Relaxed structures from a DFT study of the aqueous cleavage of the Si-Si bond of Si(OH)-Si under the dimer of a nine-atom cage cut from Si(100) and capped with H (a cluster model of silicon) by F⁻; 3 further explicit waters

They can include metastable forms and fragments. Learned potentials proposed many of the starting structures.

The reactants' complex (1 F, 20 H, 4 O and 9 Si atoms, charge -1, singlet), relaxed in B3LYP-D4 in a continuum of water:
34
pbc="F F F"
O 0.793 -0.058 2.434
Si 0.562 -0.608 0.886
Si -0.802 -2.514 0.614
Si -1.412 -2.31 -1.648
Si -2.148 -0.081 -1.701
Si -0.359 1 -0.62
Si 1.257 1.242 -2.312
Si 2.152 -0.929 -2.376
Si 0.497 -2.475 -3.012
Si 2.618 -1.216 -0.092
F -1.103 1.178 3.483
O -0.349 3.561 2.752
O -3.215 0.51 2.101
O 2.19 2.441 2.258
H 0.01 0.417 2.887
H -0.072 -3.78 0.902
H -2.022 -2.481 1.468
H -2.438 -3.299 -2.082
H -2.356 0.428 -3.085
H -3.43 0.065 -0.959
H -0.745 2.283 0.026
H 2.327 2.205 -1.929
H 0.672 1.689 -3.606
H 3.349 -1.065 -3.252
H 1.059 -3.852 -2.929
H 0.108 -2.236 -4.431
H 3.707 -0.286 0.32
H 3.032 -2.602 0.258
H -0.691 2.668 3.037
H -0.765 3.722 1.892
H -2.41 0.786 2.615
H -3.262 1.128 1.358
H 1.887 1.516 2.35
H 1.36 2.95 2.396

The products' complex (1 F, 20 H, 4 O and 9 Si atoms, charge -1, singlet), relaxed in B3LYP-D4 in a continuum of water:
34
pbc="F F F"
O -0.845 1.186 -1.689
Si -1.371 1.458 -0.219
Si -2.551 -0.324 0.847
Si -1.474 -0.623 2.92
Si -0.642 1.521 3.418
Si 0.263 2.174 1.351
Si 2.249 0.958 1.089
Si 1.862 -1.359 1.046
Si 0.382 -2.048 2.737
Si 1.071 -2.09 -1.039
F -2.487 2.689 -0.207
O -1.82 -0.488 -3.451
O 1.424 1.748 -2.865
O 0.561 -0.009 -4.895
H 1.337 -3.549 -1.165
H -2.598 -1.587 0.062
H -3.96 0.09 1.116
H -2.388 -1.147 3.976
H -1.748 2.432 3.826
H 0.359 1.494 4.52
H 0.553 3.636 1.287
H 2.95 1.343 -0.17
H 3.177 1.256 2.218
H 3.171 -2.045 1.265
H -0.061 -3.443 2.455
H 1.106 -2.065 4.04
H -0.389 -1.877 -1.171
H 1.762 -1.391 -2.153
H -1.802 -1.366 -3.043
H -1.489 0.136 -2.731
H 0.581 1.557 -2.347
H 2.141 1.389 -2.323
H 0.966 0.601 -4.238
H -0.289 -0.258 -4.469

An intermediate (1 F, 20 H, 4 O and 9 Si atoms, charge -1, singlet), relaxed in B3LYP-D4 in a continuum of water:
34
pbc="F F F"
O -0.516 -0.974 -2.388
Si 0.449 -0.371 -1.103
Si 2.779 -0.685 -0.827
Si 3.156 0.271 1.294
Si 1.733 2.137 1.265
Si -0.297 1.194 0.54
Si -1.163 0.128 2.444
Si 0.152 -1.814 2.482
Si 2.371 -1.207 2.942
Si -0.086 -2.392 0.215
F 0.798 1.084 -2.179
O -1.236 2.557 -3.288
O -3.567 1.738 -1.947
O -3.201 -0.972 -1.802
H -0.486 -0.41 -3.178
H 3.649 0.005 -1.826
H 3.198 -2.118 -0.813
H 4.586 0.614 1.554
H 1.653 2.819 2.589
H 2.237 3.141 0.282
H -1.202 2.254 0.01
H -1.074 0.973 3.669
H -2.597 -0.246 2.271
H -0.314 -2.816 3.487
H 3.234 -2.425 2.967
H 2.482 -0.576 4.289
H -1.516 -2.842 0.101
H 0.712 -3.626 -0.083
H -0.509 2.049 -2.873
H -2.048 2.269 -2.814
H -4.355 1.883 -2.491
H -3.489 0.754 -1.868
H -3.295 -1.348 -0.914
H -2.237 -1.047 -2.007

An intermediate (1 F, 20 H, 4 O and 9 Si atoms, charge -1, singlet), relaxed in B3LYP-D4 in a continuum of water:
34
pbc="F F F"
O -0.908 1.512 -0.133
Si 0.485 1.179 -0.965
Si 0.166 -0.122 -2.924
Si 1.568 -1.981 -2.584
Si 3.328 -1.082 -1.307
Si 2.155 0.126 0.331
Si 1.147 -1.434 1.776
Si -0.484 -2.722 0.673
Si 0.513 -3.608 -1.261
Si -2.346 -1.326 0.202
F 1.016 2.664 -1.407
O -0.499 2.254 2.534
O -2.456 4.172 2.662
O -2.459 3.898 -0.162
H -1.525 0.689 -0.057
H -1.256 -0.481 -3.156
H 0.652 0.67 -4.091
H 2.032 -2.557 -3.878
H 4.19 -0.185 -2.127
H 4.191 -2.144 -0.721
H 2.999 1.112 1.064
H 2.241 -2.255 2.374
H 0.519 -0.68 2.902
H -0.695 -3.919 1.555
H 1.548 -4.632 -0.928
H -0.515 -4.301 -2.093
H -3.11 -1.622 1.482
H -3.096 -2.261 -0.731
H -0.529 1.443 3.066
H -0.653 1.954 1.61
H -1.745 3.488 2.738
H -2.047 4.994 2.974
H -1.922 3.082 -0.223
H -2.506 4.073 0.803
